Relaxed crystal structures

Ca2Au3Bi (Pmm2), relaxed in r2SCAN:
{"group": "Pmm2", "cell": {"a": 3.584, "b": 4.677, "c": 8.677}, "sites": [["Ca", "1a", 0, 0, 0], ["Ca", "1b", 0, 0.5, 0.4376], ["Au", "1c", 0.5, 0, 0.297], ["Au", "1c", 0.5, 0, 0.6101], ["Au", "1d", 0.5, 0.5, 0.1316], ["Bi", "1d", 0.5, 0.5, 0.7949]]}

Au3Hg2Bi (R3m), relaxed in r2SCAN:
{"group": "R3m", "cell": {"a": 5.66, "c": 13.989}, "sites": [["Hg", "3a", 0, 0, 0], ["Hg", "3a", 0, 0, 0.3824], ["Bi", "3a", 0, 0, 0.6225], ["Au", "9b", 0.5, 0.5, 0.4995]]}

Au3TlBi2 (P-6m2), relaxed in r2SCAN:
{"group": "P-6m2", "cell": {"a": 4.63, "c": 8.423}, "sites": [["Au", "1a", 0, 0, 0], ["Au", "2g", 0, 0, 0.3364], ["Bi", "2h", "1/3", "2/3", 0.1826], ["Tl", "1f", "2/3", "1/3", 0.5]]}

Au3TlBi2 (P-6m2), relaxed in r2SCAN:
{"group": "P-6m2", "cell": {"a": 4.041, "c": 10.963}, "sites": [["Au", "1a", 0, 0, 0], ["Au", "2g", 0, 0, 0.336], ["Bi", "2h", "1/3", "2/3", 0.1672], ["Tl", "1d", "1/3", "2/3", 0.5]]}

Au3PbBi2 (P-6m2), relaxed in r2SCAN:
{"group": "P-6m2", "cell": {"a": 4.663, "c": 8.386}, "sites": [["Au", "1a", 0, 0, 0], ["Au", "2g", 0, 0, 0.3336], ["Bi", "2h", "1/3", "2/3", 0.1876], ["Pb", "1f", "2/3", "1/3", 0.5]]}

Au3Tl2Bi (P-6m2), relaxed in PBE:
{"group": "P-6m2", "cell": {"a": 6.025, "c": 5.122}, "sites": [["Tl", "1a", 0, 0, 0], ["Au", "3j", 0.5012, 0.4988, 0], ["Bi", "1d", "1/3", "2/3", 0.5], ["Tl", "1f", "2/3", "1/3", 0.5]]}

Au3HgBi2 (P-6m2), relaxed in r2SCAN:
{"group": "P-6m2", "cell": {"a": 4.519, "c": 8.538}, "sites": [["Au", "1a", 0, 0, 0], ["Au", "2g", 0, 0, 0.3392], ["Bi", "2h", "1/3", "2/3", 0.1821], ["Hg", "1f", "2/3", "1/3", 0.5]]}

Au3TlBi2 (P3m1), relaxed in PBE:
{"group": "P3m1", "cell": {"a": 4.66, "c": 8.533}, "sites": [["Au", "1a", 0, 0, 0], ["Au", "1a", 0, 0, 0.3353], ["Au", "1a", 0, 0, 0.6719], ["Bi", "1b", "1/3", "2/3", 0.1894], ["Tl", "1b", "1/3", "2/3", 0.8112], ["Bi", "1c", "2/3", "1/3", 0.497]]}

Au3Tl2Bi (P3m1), relaxed in PBE:
{"group": "P3m1", "cell": {"a": 4.625, "c": 8.619}, "sites": [["Au", "1a", 0, 0, 0], ["Au", "1a", 0, 0, 0.3356], ["Au", "1a", 0, 0, 0.6694], ["Bi", "1b", "1/3", "2/3", 0.1876], ["Tl", "1b", "1/3", "2/3", 0.8147], ["Tl", "1c", "2/3", "1/3", 0.5043]]}

Au3Pb2Bi (P3m1), relaxed in r2SCAN:
{"group": "P3m1", "cell": {"a": 4.636, "c": 8.446}, "sites": [["Au", "1a", 0, 0, 0], ["Au", "1a", 0, 0, 0.336], ["Au", "1a", 0, 0, 0.6688], ["Bi", "1b", "1/3", "2/3", 0.1886], ["Pb", "1b", "1/3", "2/3", 0.8175], ["Pb", "1c", "2/3", "1/3", 0.4994]]}

NaAu3Bi2 (P3m1), relaxed in PBE:
{"group": "P3m1", "cell": {"a": 4.62, "c": 8.495}, "sites": [["Au", "1a", 0, 0, 0], ["Au", "1a", 0, 0, 0.3418], ["Au", "1a", 0, 0, 0.6806], ["Bi", "1b", "1/3", "2/3", 0.1924], ["Na", "1b", "1/3", "2/3", 0.817], ["Bi", "1c", "2/3", "1/3", 0.5054]]}

Au3InBi2 (P3m1), relaxed in PBE:
{"group": "P3m1", "cell": {"a": 4.603, "c": 8.503}, "sites": [["Au", "1a", 0, 0, 0], ["Au", "1a", 0, 0, 0.3374], ["Au", "1a", 0, 0, 0.6773], ["Bi", "1b", "1/3", "2/3", 0.1846], ["In", "1b", "1/3", "2/3", 0.8142], ["Bi", "1c", "2/3", "1/3", 0.5064]]}

Au3GaBi2 (P3m1), relaxed in r2SCAN:
{"group": "P3m1", "cell": {"a": 4.456, "c": 8.446}, "sites": [["Au", "1a", 0, 0, 0], ["Au", "1a", 0, 0, 0.3393], ["Au", "1a", 0, 0, 0.6846], ["Bi", "1b", "1/3", "2/3", 0.1694], ["Ga", "1b", "1/3", "2/3", 0.8105], ["Bi", "1c", "2/3", "1/3", 0.513]]}

Au3InBi2 (P3m1), relaxed in r2SCAN:
{"group": "P3m1", "cell": {"a": 4.545, "c": 8.436}, "sites": [["Au", "1a", 0, 0, 0], ["Au", "1a", 0, 0, 0.338], ["Au", "1a", 0, 0, 0.6783], ["Bi", "1b", "1/3", "2/3", 0.1831], ["In", "1b", "1/3", "2/3", 0.8158], ["Bi", "1c", "2/3", "1/3", 0.5092]]}
